Relaxed structures from a DFT study of these cases:
- butyltrihydroxysilane adsorbed on amorphous Al2O3 with 7.2 OH per nm²
- the reaction OH* + Si(nBu)(OH)3 → C4H11O3Si* + H2O (Si(nBu)(OH)3 = butyltrihydroxysilane) on amorphous Al2O3 with 7.2 OH per nm²
- the reaction Si(nBu)(OH)3 → C4H11O3Si* + H* (by O-H scission; Si(nBu)(OH)3 = butyltrihydroxysilane) on amorphous Al2O3 with 7.2 OH per nm²
- the reaction O-H* + Si(nBu)(OH)3 → O-Si(nBu)(OH)2* + H2O (Si(nBu)(OH)3 = butyltrihydroxysilane) on amorphous Al2O3 with 7.2 OH per nm²

They can include metastable forms and reference structures, such as a clean host or a free molecule. Learned potentials proposed many of the starting structures, and made any amorphous part.

A slab (Al36C4H26O64Si), relaxed in r2SCAN+rVV10 with the first 52 atoms held:
131
Lattice="10.3634 0 0 -0.0736 10.699 0 0 0 35" pbc="T T F"
H 0.559 4.656 6
H 9.607 0.713 6.198
H 5.632 10.403 6.731
O 0.467 5.129 6.828
O 9.748 10.666 6.761
H 9.216 6.821 7.071
O 5.081 10.394 7.52
H 5.85 3.325 7.611
H 1.074 0.032 7.696
O 8.667 6.339 7.703
O 9.895 2.857 7.856
O 7.309 9.059 7.923
O 7.394 1.112 8.008
O 5.21 2.731 8.013
O 2.407 3.369 8.13
Al 9.449 4.684 8.081
Al 1.776 5.05 8.104
O 2.843 6.349 8.106
Al 8.641 10.293 8.097
O 1.708 0.529 8.281
Al 1.059 2.227 8.485
Al 5.694 1.061 8.626
O 7.882 4.029 8.639
O 9.609 8.793 8.656
Al 8.473 2.212 8.85
Al 5.698 9.097 8.78
Al 8.071 7.672 8.858
O 3.776 9.044 9.201
Al 3.864 3.176 9.336
O 0.419 4.942 9.326
O 9.387 0.712 9.424
Al 3.141 7.388 9.432
O 4.031 1.361 9.509
O 6.329 7.542 9.528
Al 2.936 10.63 9.5
O 5.972 10.427 9.972
Al 6.879 4.149 10.114
O 0.801 2.328 10.245
O 5.134 4.168 10.174
Al 10.305 8.272 10.16
O 1.593 7.613 10.329
O 9.011 7.104 10.36
O 7.605 2.534 10.503
O 2.728 4.054 10.619
Al 0.226 0.58 10.739
O 4.096 6.629 10.674
Al 0.954 4.024 10.782
O 1.936 10.629 10.955
O 7.274 5.504 11.122
Al 5.875 6.843 11.183
O 9.971 9.604 11.252
Al 4.009 4.947 11.604
Al 5.896 10.123 11.645
Al 8.886 5.941 11.719
O 10.044 4.54 11.953
Al 8.034 1.816 12.08
Al 1.995 7.264 12.077
O 9.757 1.325 12.223
O 6.367 8.442 12.196
O 4.395 10.539 12.503
O 6.898 0.565 12.572
O 2.478 5.645 12.567
O 5.24 5.959 12.619
O 4.516 3.55 12.742
O 0.272 7.42 12.653
Al 2.559 10.392 12.683
Al 10.097 9.122 12.896
O 2.753 8.528 13.051
O 7.679 3.128 13.185
O 2.306 1.428 13.332
O 8.599 5.938 13.534
O 0.893 10.213 13.525
Al 0.413 1.191 13.722
Al 6.028 3.334 13.726
Al 3.499 2.588 13.826
Al 9.596 4.36 13.812
Al 7.065 8.47 13.876
O 8.812 8.628 13.95
Al 5.344 0.228 14.05
Al 2.257 5.347 14.307
Al 5.137 6.128 14.321
O 0.264 2.902 14.388
Al 9.96 7.013 14.424
O 5.089 1.918 14.482
O 0.535 5.478 14.525
H 1.203 3.255 14.67
O 2.626 3.732 14.799
O 6.484 7.128 14.84
O 6.615 9.969 14.773
O 5.999 4.669 14.914
O 3.497 6.551 14.872
Al 2.857 8.322 14.917
O 3.881 9.99 14.911
O 9.452 0.875 14.965
O 1.007 8.017 15.141
O 8.632 4.136 15.373
Al 7.602 5.639 15.351
Al 8.033 10.638 15.642
Al 9.138 2.489 15.833
O 8.941 6.826 15.946
H 3.894 10.045 15.884
H 0.889 8.229 16.076
O 7.603 1.542 16.309
H 8.68 7.715 16.285
H 5.629 3.702 16.416
O 3.01 8.573 16.684
H 6.835 1.938 16.759
O 8.457 9.403 16.799
H 3.125 7.797 17.232
O 5.838 3.306 17.287
O 7.073 5.599 17.253
O 9.906 2.585 17.403
H 0.336 3.112 17.504
H 9.017 9.664 17.533
H 7.701 6.215 17.655
H 3.885 5.097 18.158
Si 6.645 4.313 18.295
H 8.695 3.255 18.403
H 1.583 6.094 18.544
H 4.588 6.642 18.601
O 7.959 3.66 18.937
C 4.28 5.67 19.006
H 2.209 7.626 19.165
C 1.955 6.6 19.441
C 5.508 4.955 19.594
C 3.159 5.868 20.021
H 5.184 4.083 20.175
H 1.132 6.648 20.156
H 6.033 5.604 20.302
H 2.849 4.886 20.396
H 3.546 6.417 20.886

A slab (Al36C4H26O64Si), relaxed in r2SCAN+rVV10 with the first 52 atoms held:
131
Lattice="10.3634 0 0 -0.0736 10.699 0 0 0 35" pbc="T T F"
H 0.559 4.656 6
H 9.607 0.713 6.198
H 5.632 10.403 6.731
O 0.467 5.129 6.828
O 9.748 10.666 6.761
H 9.216 6.821 7.071
O 5.081 10.394 7.52
H 5.85 3.325 7.611
H 1.074 0.032 7.696
O 8.667 6.339 7.703
O 9.895 2.857 7.856
O 7.309 9.059 7.923
O 7.394 1.112 8.008
O 5.21 2.731 8.013
O 2.407 3.369 8.13
Al 9.449 4.684 8.081
Al 1.776 5.05 8.104
O 2.843 6.349 8.106
Al 8.641 10.293 8.097
O 1.708 0.529 8.281
Al 1.059 2.227 8.485
Al 5.694 1.061 8.626
O 7.882 4.029 8.639
O 9.609 8.793 8.656
Al 8.473 2.212 8.85
Al 5.698 9.097 8.78
Al 8.071 7.672 8.858
O 3.776 9.044 9.201
Al 3.864 3.176 9.336
O 0.419 4.942 9.326
O 9.387 0.712 9.424
Al 3.141 7.388 9.432
O 4.031 1.361 9.509
O 6.329 7.542 9.528
Al 2.936 10.63 9.5
O 5.972 10.427 9.972
Al 6.879 4.149 10.114
O 0.801 2.328 10.245
O 5.134 4.168 10.174
Al 10.305 8.272 10.16
O 1.593 7.613 10.329
O 9.011 7.104 10.36
O 7.605 2.534 10.503
O 2.728 4.054 10.619
Al 0.226 0.58 10.739
O 4.096 6.629 10.674
Al 0.954 4.024 10.782
O 1.936 10.629 10.955
O 7.274 5.504 11.122
Al 5.875 6.843 11.183
O 9.971 9.604 11.252
Al 4.009 4.947 11.604
Al 5.92 10.123 11.641
Al 8.888 5.936 11.702
O 10.055 4.557 11.956
Al 8.021 1.821 12.085
Al 1.976 7.265 12.081
O 9.744 1.332 12.198
O 6.378 8.439 12.189
O 4.41 10.527 12.469
O 6.927 0.543 12.575
O 2.462 5.646 12.562
O 5.233 5.965 12.625
O 0.255 7.436 12.688
Al 2.572 10.393 12.73
O 4.506 3.564 12.751
Al 10.079 9.141 12.903
O 2.739 8.511 13.06
O 7.628 3.13 13.178
O 2.28 1.464 13.256
O 8.606 5.926 13.521
O 0.877 10.228 13.543
Al 0.4 1.213 13.683
Al 6.002 3.352 13.75
Al 3.452 2.611 13.803
Al 9.672 4.371 13.814
Al 7.038 8.504 13.874
Al 5.26 0.229 14.047
O 8.791 8.656 13.983
O 0.295 2.921 14.303
Al 2.258 5.369 14.308
Al 5.113 6.141 14.331
O 5.045 1.928 14.485
Al 9.954 7.052 14.479
H 1.219 3.251 14.649
O 0.541 5.526 14.55
O 2.625 3.761 14.792
O 6.479 7.138 14.809
O 6.521 9.98 14.783
O 3.572 10.176 14.764
O 9.378 0.91 14.886
O 6.035 4.707 14.915
O 3.475 6.579 14.872
Al 2.828 8.368 14.931
Al 7.633 5.62 15.1
O 0.974 8.069 15.225
O 8.656 4.12 15.367
H 3.221 0.019 15.473
Al 8.011 10.633 15.612
Al 9.144 2.469 15.84
O 8.842 6.736 15.946
H 0.733 8.508 16.051
H 4.928 2.06 16.306
H 8.557 7.59 16.34
O 7.636 1.51 16.413
O 2.531 1.208 16.554
H 1.624 1.563 16.719
O 3.185 8.565 16.665
O 8.521 9.377 16.711
H 6.833 1.686 16.938
O 0.01 2.376 17.081
O 5.005 1.755 17.227
H 3.067 7.759 17.173
H 0.211 3.163 17.591
H 2.41 3.882 17.555
H 8.527 9.578 17.648
H 3.532 9.722 17.837
Si 3.56 1.241 17.864
H 1.626 6.278 17.895
H 3.879 4.259 18.411
O 3.652 10.464 18.486
C 2.861 3.881 18.556
H 3.091 6.65 18.834
C 2.07 6.261 18.896
C 2.925 2.451 19.108
H 1.924 2.116 19.408
C 2.088 4.843 19.45
H 1.499 6.945 19.525
H 1.06 4.478 19.574
H 3.536 2.418 20.016
H 2.529 4.841 20.452

A slab (Al36C4H26O64Si), relaxed in r2SCAN+rVV10 with the first 52 atoms held:
131
Lattice="10.3634 0 0 -0.0736 10.699 0 0 0 35" pbc="T T F"
H 0.559 4.656 6
H 9.607 0.713 6.198
H 5.632 10.403 6.731
O 0.467 5.129 6.828
O 9.748 10.666 6.761
H 9.216 6.821 7.071
O 5.081 10.394 7.52
H 5.85 3.325 7.611
H 1.074 0.032 7.696
O 8.667 6.339 7.703
O 9.895 2.857 7.856
O 7.309 9.059 7.923
O 7.394 1.112 8.008
O 5.21 2.731 8.013
O 2.407 3.369 8.13
Al 9.449 4.684 8.081
Al 1.776 5.05 8.104
O 2.843 6.349 8.106
Al 8.641 10.293 8.097
O 1.708 0.529 8.281
Al 1.059 2.227 8.485
Al 5.694 1.061 8.626
O 7.882 4.029 8.639
O 9.609 8.793 8.656
Al 8.473 2.212 8.85
Al 5.698 9.097 8.78
Al 8.071 7.672 8.858
O 3.776 9.044 9.201
Al 3.864 3.176 9.336
O 0.419 4.942 9.326
O 9.387 0.712 9.424
Al 3.141 7.388 9.432
O 4.031 1.361 9.509
O 6.329 7.542 9.528
Al 2.936 10.63 9.5
O 5.972 10.427 9.972
Al 6.879 4.149 10.114
O 0.801 2.328 10.245
O 5.134 4.168 10.174
Al 10.305 8.272 10.16
O 1.593 7.613 10.329
O 9.011 7.104 10.36
O 7.605 2.534 10.503
O 2.728 4.054 10.619
Al 0.226 0.58 10.739
O 4.096 6.629 10.674
Al 0.954 4.024 10.782
O 1.936 10.629 10.955
O 7.274 5.504 11.122
Al 5.875 6.843 11.183
O 9.971 9.604 11.252
Al 4.009 4.947 11.604
Al 5.897 10.123 11.645
Al 8.885 5.94 11.72
O 10.046 4.541 11.955
Al 8.035 1.815 12.079
Al 1.996 7.266 12.079
O 9.758 1.325 12.225
O 6.369 8.442 12.195
O 4.395 10.539 12.502
O 6.901 0.563 12.57
O 2.48 5.647 12.57
O 5.24 5.959 12.617
O 4.514 3.548 12.736
O 0.274 7.423 12.658
Al 2.559 10.393 12.685
Al 10.098 9.124 12.896
O 2.753 8.529 13.055
O 7.675 3.129 13.178
O 2.307 1.429 13.332
O 8.602 5.939 13.535
O 0.893 10.215 13.527
Al 0.415 1.194 13.726
Al 6.026 3.335 13.717
Al 3.5 2.589 13.825
Al 9.605 4.361 13.815
Al 7.067 8.472 13.874
Al 5.345 0.229 14.049
O 8.814 8.633 13.955
Al 2.26 5.348 14.311
Al 5.137 6.13 14.318
O 0.271 2.905 14.39
Al 9.964 7.016 14.428
O 5.091 1.92 14.479
O 0.539 5.482 14.528
H 1.209 3.256 14.673
O 2.635 3.735 14.801
O 6.485 7.129 14.835
O 6.616 9.97 14.769
O 5.996 4.669 14.904
O 3.499 6.555 14.877
Al 2.859 8.326 14.924
O 3.879 9.996 14.909
O 9.46 0.879 14.976
O 1.01 8.021 15.151
Al 7.603 5.636 15.337
O 8.63 4.133 15.364
Al 8.037 10.634 15.64
Al 9.131 2.491 15.848
O 8.941 6.822 15.946
H 3.889 10.053 15.882
H 0.88 8.251 16.08
O 7.605 1.531 16.315
H 8.681 7.708 16.291
H 5.61 3.661 16.387
O 3.02 8.592 16.69
H 6.832 1.934 16.753
O 8.454 9.397 16.798
O 7.055 5.593 17.224
O 5.85 3.271 17.253
H 3.147 7.841 17.269
O 9.87 2.625 17.429
H 0.291 3.171 17.516
H 7.674 6.206 17.643
H 8.948 9.669 17.573
H 4.148 5.678 17.69
H 1.639 6.224 17.674
Si 6.573 4.33 18.269
H 3.586 4.214 18.45
H 8.609 3.31 18.472
C 3.983 5.209 18.671
C 1.569 5.958 18.733
H 1.154 4.949 18.787
O 7.865 3.711 18.991
H 0.85 6.635 19.198
C 5.322 5.055 19.417
C 2.93 6.017 19.421
H 3.265 7.057 19.512
H 5.672 6.028 19.78
H 5.192 4.427 20.303
H 2.841 5.639 20.444

A slab (Al36C4H26O64Si), relaxed in r2SCAN+rVV10 with the first 52 atoms held:
131
Lattice="10.3634 0 0 -0.0736 10.699 0 0 0 35" pbc="T T F"
H 0.559 4.656 6
H 9.607 0.713 6.198
H 5.632 10.403 6.731
O 0.467 5.129 6.828
O 9.748 10.666 6.761
H 9.216 6.821 7.071
O 5.081 10.394 7.52
H 5.85 3.325 7.611
H 1.074 0.032 7.696
O 8.667 6.339 7.703
O 9.895 2.857 7.856
O 7.309 9.059 7.923
O 7.394 1.112 8.008
O 5.21 2.731 8.013
O 2.407 3.369 8.13
Al 9.449 4.684 8.081
Al 1.776 5.05 8.104
O 2.843 6.349 8.106
Al 8.641 10.293 8.097
O 1.708 0.529 8.281
Al 1.059 2.227 8.485
Al 5.694 1.061 8.626
O 7.882 4.029 8.639
O 9.609 8.793 8.656
Al 8.473 2.212 8.85
Al 5.698 9.097 8.78
Al 8.071 7.672 8.858
O 3.776 9.044 9.201
Al 3.864 3.176 9.336
O 0.419 4.942 9.326
O 9.387 0.712 9.424
Al 3.141 7.388 9.432
O 4.031 1.361 9.509
O 6.329 7.542 9.528
Al 2.936 10.63 9.5
O 5.972 10.427 9.972
Al 6.879 4.149 10.114
O 0.801 2.328 10.245
O 5.134 4.168 10.174
Al 10.305 8.272 10.16
O 1.593 7.613 10.329
O 9.011 7.104 10.36
O 7.605 2.534 10.503
O 2.728 4.054 10.619
Al 0.226 0.58 10.739
O 4.096 6.629 10.674
Al 0.954 4.024 10.782
O 1.936 10.629 10.955
O 7.274 5.504 11.122
Al 5.875 6.843 11.183
O 9.971 9.604 11.252
Al 4.009 4.947 11.604
Al 5.886 10.118 11.634
Al 8.894 5.928 11.704
O 10.082 4.574 11.962
Al 8.009 1.815 12.094
Al 1.999 7.28 12.087
O 9.722 1.296 12.205
O 6.368 8.449 12.187
O 4.385 10.557 12.467
O 6.877 0.545 12.585
O 2.49 5.651 12.595
O 5.229 5.977 12.624
O 0.293 7.448 12.688
Al 2.557 10.418 12.692
O 4.512 3.578 12.751
Al 10.109 9.158 12.907
O 2.754 8.542 13.062
O 7.601 3.105 13.192
O 2.286 1.487 13.276
O 8.638 5.941 13.517
O 0.906 10.257 13.527
Al 0.385 1.246 13.721
Al 3.51 2.57 13.766
Al 6.002 3.355 13.788
Al 9.725 4.374 13.849
Al 7.071 8.518 13.86
Al 5.356 0.242 14.008
O 8.819 8.632 13.956
O 0.115 2.878 14.338
Al 2.27 5.417 14.331
Al 5.128 6.169 14.325
O 5.055 1.915 14.481
Al 9.96 7.067 14.461
O 0.573 5.539 14.593
O 6.497 7.159 14.797
O 6.592 9.981 14.782
O 2.868 3.836 14.865
O 6.026 4.736 14.917
O 3.498 6.624 14.904
Al 2.843 8.405 14.937
O 3.811 10.055 14.857
O 9.448 0.792 14.987
Al 7.643 5.652 15.097
O 0.985 8.085 15.18
O 8.63 4.19 15.383
Al 9.188 2.507 15.677
H 2.479 3.335 15.664
Al 8.008 10.641 15.679
H 3.789 10.428 15.77
O 8.855 6.783 15.946
H 0.854 8.329 16.105
O 7.598 1.6 16.256
H 8.549 7.628 16.338
O 2.172 2.239 16.67
O 2.94 8.601 16.747
H 6.91 1.892 16.857
H 1.17 2.353 16.907
O 8.346 9.401 16.852
H 5.184 2.667 16.984
O 10.112 2.562 17.217
H 3.91 4.705 17.297
H 3.08 7.805 17.262
O 3.839 0.241 17.412
H 5.184 6.907 17.354
H 3.345 10.034 17.437
H 6.445 4.744 17.544
H 10.039 3.431 17.622
H 8.86 9.62 17.63
Si 3.195 1.676 17.833
C 4.668 2.796 17.946
C 4.445 4.293 18.162
C 5.756 5.056 18.339
C 5.583 6.569 18.315
H 6.527 7.094 18.469
H 5.333 2.396 18.724
H 3.805 4.465 19.035
H 4.891 6.897 19.096
O 2.352 1.586 19.235
H 1.399 1.683 19.166
H 6.225 4.747 19.28

A slab (Al36C4H26O64Si), relaxed in r2SCAN+rVV10 with the first 52 atoms held:
131
Lattice="10.3634 0 0 -0.0736 10.699 0 0 0 35" pbc="T T F"
H 0.559 4.656 6
H 9.607 0.713 6.198
H 5.632 10.403 6.731
O 0.467 5.129 6.828
O 9.748 10.666 6.761
H 9.216 6.821 7.071
O 5.081 10.394 7.52
H 5.85 3.325 7.611
H 1.074 0.032 7.696
O 8.667 6.339 7.703
O 9.895 2.857 7.856
O 7.309 9.059 7.923
O 7.394 1.112 8.008
O 5.21 2.731 8.013
O 2.407 3.369 8.13
Al 9.449 4.684 8.081
Al 1.776 5.05 8.104
O 2.843 6.349 8.106
Al 8.641 10.293 8.097
O 1.708 0.529 8.281
Al 1.059 2.227 8.485
Al 5.694 1.061 8.626
O 7.882 4.029 8.639
O 9.609 8.793 8.656
Al 8.473 2.212 8.85
Al 5.698 9.097 8.78
Al 8.071 7.672 8.858
O 3.776 9.044 9.201
Al 3.864 3.176 9.336
O 0.419 4.942 9.326
O 9.387 0.712 9.424
Al 3.141 7.388 9.432
O 4.031 1.361 9.509
O 6.329 7.542 9.528
Al 2.936 10.63 9.5
O 5.972 10.427 9.972
Al 6.879 4.149 10.114
O 0.801 2.328 10.245
O 5.134 4.168 10.174
Al 10.305 8.272 10.16
O 1.593 7.613 10.329
O 9.011 7.104 10.36
O 7.605 2.534 10.503
O 2.728 4.054 10.619
Al 0.226 0.58 10.739
O 4.096 6.629 10.674
Al 0.954 4.024 10.782
O 1.936 10.629 10.955
O 7.274 5.504 11.122
Al 5.875 6.843 11.183
O 9.971 9.604 11.252
Al 4.009 4.947 11.604
Al 5.897 10.122 11.645
Al 8.885 5.941 11.719
O 10.043 4.538 11.955
Al 8.028 1.817 12.083
Al 1.991 7.265 12.076
O 9.755 1.33 12.214
O 6.373 8.441 12.192
O 4.393 10.534 12.501
O 6.897 0.562 12.573
O 2.473 5.645 12.56
O 5.233 5.973 12.619
O 0.268 7.422 12.654
Al 2.558 10.389 12.682
O 4.528 3.56 12.755
Al 10.095 9.123 12.897
O 2.747 8.526 13.052
O 7.679 3.112 13.21
O 2.302 1.431 13.317
O 8.6 5.942 13.532
O 0.892 10.216 13.526
Al 0.413 1.196 13.705
Al 3.499 2.586 13.811
Al 6.03 3.327 13.777
Al 9.598 4.367 13.814
Al 7.061 8.463 13.873
O 8.809 8.638 13.96
Al 5.338 0.223 14.05
Al 2.256 5.346 14.298
Al 5.145 6.12 14.324
O 0.261 2.897 14.396
Al 9.953 7.013 14.426
O 5.068 1.906 14.488
O 0.537 5.483 14.523
H 1.209 3.254 14.667
O 2.611 3.725 14.783
O 6.606 9.961 14.768
O 9.431 0.872 14.928
O 6.022 4.683 14.915
O 3.495 6.549 14.87
O 6.48 7.137 14.852
Al 2.854 8.318 14.918
O 3.871 9.986 14.907
O 0.999 8.024 15.141
O 8.647 4.143 15.381
Al 7.59 5.625 15.36
Al 8.035 10.621 15.618
Al 9.129 2.482 15.796
O 8.933 6.819 15.948
H 3.879 10.041 15.879
H 0.867 8.282 16.062
O 7.569 1.537 16.266
H 8.674 7.703 16.292
O 2.998 8.591 16.687
O 8.451 9.42 16.812
H 7.13 1.789 17.088
H 4.804 3.415 17.108
H 2.266 3.853 17.195
H 1.443 6.219 17.174
O 7.051 5.596 17.265
H 3.933 5.703 17.303
H 3.141 7.846 17.27
O 9.837 2.529 17.405
H 9.002 9.697 17.546
H 0.278 3.027 17.56
H 7.55 6.31 17.683
H 0.29 5.202 18.007
C 4.84 3.912 18.085
C 2.354 4.479 18.09
C 3.782 5.019 18.146
C 1.311 5.589 18.057
H 8.482 3.064 18.211
Si 6.568 4.454 18.417
O 7.517 3.15 18.466
H 4.611 3.136 18.828
H 1.387 6.229 18.94
H 2.187 3.828 18.957
H 3.907 5.614 19.058
O 6.722 5.374 19.767
H 7.002 4.928 20.567

A slab (Al36C4H26O64Si), relaxed in r2SCAN+rVV10 with the first 52 atoms held:
131
Lattice="10.3634 0 0 -0.0736 10.699 0 0 0 35" pbc="T T F"
H 0.559 4.656 6
H 9.607 0.713 6.198
H 5.632 10.403 6.731
O 0.467 5.129 6.828
O 9.748 10.666 6.761
H 9.216 6.821 7.071
O 5.081 10.394 7.52
H 5.85 3.325 7.611
H 1.074 0.032 7.696
O 8.667 6.339 7.703
O 9.895 2.857 7.856
O 7.309 9.059 7.923
O 7.394 1.112 8.008
O 5.21 2.731 8.013
O 2.407 3.369 8.13
Al 9.449 4.684 8.081
Al 1.776 5.05 8.104
O 2.843 6.349 8.106
Al 8.641 10.293 8.097
O 1.708 0.529 8.281
Al 1.059 2.227 8.485
Al 5.694 1.061 8.626
O 7.882 4.029 8.639
O 9.609 8.793 8.656
Al 8.473 2.212 8.85
Al 5.698 9.097 8.78
Al 8.071 7.672 8.858
O 3.776 9.044 9.201
Al 3.864 3.176 9.336
O 0.419 4.942 9.326
O 9.387 0.712 9.424
Al 3.141 7.388 9.432
O 4.031 1.361 9.509
O 6.329 7.542 9.528
Al 2.936 10.63 9.5
O 5.972 10.427 9.972
Al 6.879 4.149 10.114
O 0.801 2.328 10.245
O 5.134 4.168 10.174
Al 10.305 8.272 10.16
O 1.593 7.613 10.329
O 9.011 7.104 10.36
O 7.605 2.534 10.503
O 2.728 4.054 10.619
Al 0.226 0.58 10.739
O 4.096 6.629 10.674
Al 0.954 4.024 10.782
O 1.936 10.629 10.955
O 7.274 5.504 11.122
Al 5.875 6.843 11.183
O 9.971 9.604 11.252
Al 4.009 4.947 11.604
Al 5.923 10.126 11.644
Al 8.888 5.936 11.703
O 10.052 4.556 11.954
Al 8.026 1.82 12.082
Al 1.975 7.266 12.081
O 9.749 1.334 12.198
O 6.376 8.437 12.188
O 4.413 10.522 12.48
O 6.942 0.538 12.569
O 2.46 5.646 12.56
O 5.233 5.963 12.624
O 0.253 7.436 12.687
Al 2.569 10.391 12.728
O 4.509 3.561 12.751
Al 10.076 9.14 12.903
O 2.737 8.51 13.063
O 7.634 3.128 13.179
O 2.284 1.46 13.262
O 8.602 5.925 13.521
O 0.877 10.226 13.54
Al 0.403 1.211 13.684
Al 6.005 3.347 13.749
Al 3.454 2.612 13.806
Al 9.663 4.366 13.811
Al 7.036 8.502 13.873
O 8.789 8.655 13.983
Al 5.246 0.217 14.066
O 0.295 2.921 14.299
Al 2.253 5.368 14.304
Al 5.113 6.137 14.328
O 5.046 1.923 14.485
O 0.536 5.522 14.546
Al 9.951 7.048 14.478
H 1.213 3.251 14.649
O 2.63 3.765 14.795
O 6.477 7.136 14.809
O 6.521 9.978 14.782
O 3.562 10.171 14.781
O 9.386 0.908 14.89
O 6.035 4.703 14.915
O 3.475 6.577 14.866
Al 2.822 8.362 14.938
Al 7.631 5.618 15.105
O 0.972 8.066 15.221
O 8.652 4.116 15.369
H 3.214 0.016 15.489
Al 8.017 10.625 15.61
Al 9.149 2.468 15.846
O 8.84 6.735 15.947
H 0.754 8.439 16.085
H 4.95 1.915 16.272
H 8.554 7.59 16.34
O 7.653 1.5 16.422
O 2.525 1.232 16.577
H 1.619 1.587 16.747
O 3.169 8.538 16.679
O 8.514 9.366 16.712
H 6.85 1.651 16.952
O 0.023 2.403 17.082
O 5.03 1.557 17.175
H 4.476 5.964 17.212
H 3.198 7.705 17.156
H 0.249 3.219 17.533
H 2.897 4.035 17.6
H 8.527 9.569 17.648
Si 3.566 1.21 17.877
H 3.45 9.698 17.893
H 5.326 3.802 18.177
C 4.807 5.888 18.252
H 5.84 6.241 18.298
O 3.545 10.442 18.541
C 3.231 3.941 18.643
C 4.664 4.457 18.748
H 4.204 6.579 18.849
C 3.073 2.487 19.122
H 2.581 4.598 19.233
H 2.028 2.276 19.376
H 4.989 4.392 19.793
H 3.634 2.332 20.051

A slab (Al36H14O61), relaxed in r2SCAN+rVV10 with the first 52 atoms held:
111
Lattice="10.3634 0 0 -0.0736 10.699 0 0 0 35" pbc="T T F"
H 0.559 4.656 6
H 9.607 0.713 6.199
H 5.632 10.403 6.731
O 0.467 5.129 6.829
O 9.748 10.666 6.761
H 9.216 6.821 7.071
O 5.081 10.394 7.52
H 5.85 3.325 7.611
H 1.074 0.032 7.696
O 8.667 6.339 7.703
O 9.895 2.857 7.856
O 7.309 9.059 7.923
O 7.394 1.112 8.008
O 5.21 2.731 8.013
O 2.407 3.369 8.13
Al 9.449 4.684 8.081
Al 1.776 5.05 8.104
O 2.843 6.349 8.106
Al 8.641 10.293 8.097
O 1.708 0.529 8.281
Al 1.059 2.227 8.485
Al 5.694 1.061 8.626
O 7.882 4.029 8.639
O 9.609 8.793 8.656
Al 8.473 2.212 8.85
Al 5.698 9.097 8.78
Al 8.071 7.672 8.858
O 3.776 9.044 9.201
Al 3.864 3.176 9.336
O 0.419 4.942 9.326
O 9.387 0.712 9.424
Al 3.141 7.388 9.432
O 4.031 1.361 9.509
O 6.329 7.542 9.528
Al 2.936 10.63 9.5
O 5.972 10.427 9.972
Al 6.879 4.149 10.114
O 0.801 2.328 10.245
O 5.134 4.168 10.174
Al 10.305 8.272 10.16
O 1.593 7.613 10.329
O 9.011 7.104 10.36
O 7.605 2.534 10.503
O 2.728 4.054 10.619
Al 0.226 0.58 10.739
O 4.096 6.629 10.674
Al 0.954 4.024 10.781
O 1.936 10.629 10.955
O 7.274 5.504 11.122
Al 5.875 6.843 11.183
O 9.971 9.604 11.252
Al 4.009 4.947 11.604
Al 5.891 10.121 11.641
Al 8.891 5.933 11.7
O 10.054 4.547 11.951
Al 8.017 1.819 12.086
Al 1.986 7.266 12.085
O 9.745 1.326 12.215
O 6.377 8.448 12.192
O 4.391 10.534 12.496
O 6.891 0.555 12.574
O 2.478 5.65 12.571
O 5.235 5.971 12.622
O 0.263 7.425 12.664
Al 2.556 10.394 12.687
O 4.518 3.564 12.764
Al 10.094 9.126 12.899
O 2.734 8.532 13.064
O 7.634 3.125 13.176
O 2.315 1.425 13.326
O 8.61 5.93 13.51
O 0.882 10.225 13.529
Al 0.41 1.208 13.71
Al 3.497 2.59 13.831
Al 6.015 3.338 13.775
Al 9.675 4.362 13.809
Al 7.062 8.504 13.874
Al 5.347 0.236 14.037
O 8.814 8.635 13.974
O 0.306 2.917 14.334
Al 2.268 5.353 14.318
Al 5.127 6.142 14.327
O 5.079 1.914 14.5
O 0.548 5.514 14.526
Al 9.959 7.037 14.463
H 1.243 3.253 14.668
O 2.631 3.738 14.795
O 6.488 7.145 14.808
O 6.62 9.995 14.78
O 6.046 4.714 14.917
O 3.49 6.571 14.881
Al 2.845 8.336 14.936
O 3.889 9.99 14.903
O 9.438 0.913 14.951
Al 7.643 5.624 15.095
O 0.978 8.047 15.177
O 8.653 4.131 15.339
Al 8.057 10.643 15.637
Al 9.188 2.519 15.869
O 8.852 6.737 15.938
H 3.898 10.061 15.874
H 0.802 8.402 16.058
H 8.57 7.582 16.344
O 7.622 1.548 16.353
O 3.015 8.629 16.69
O 8.522 9.405 16.769
H 6.874 1.822 16.882
O 10.165 2.657 17.268
H 2.972 7.889 17.294
H 0.233 1.913 17.682
H 8.623 9.605 17.699
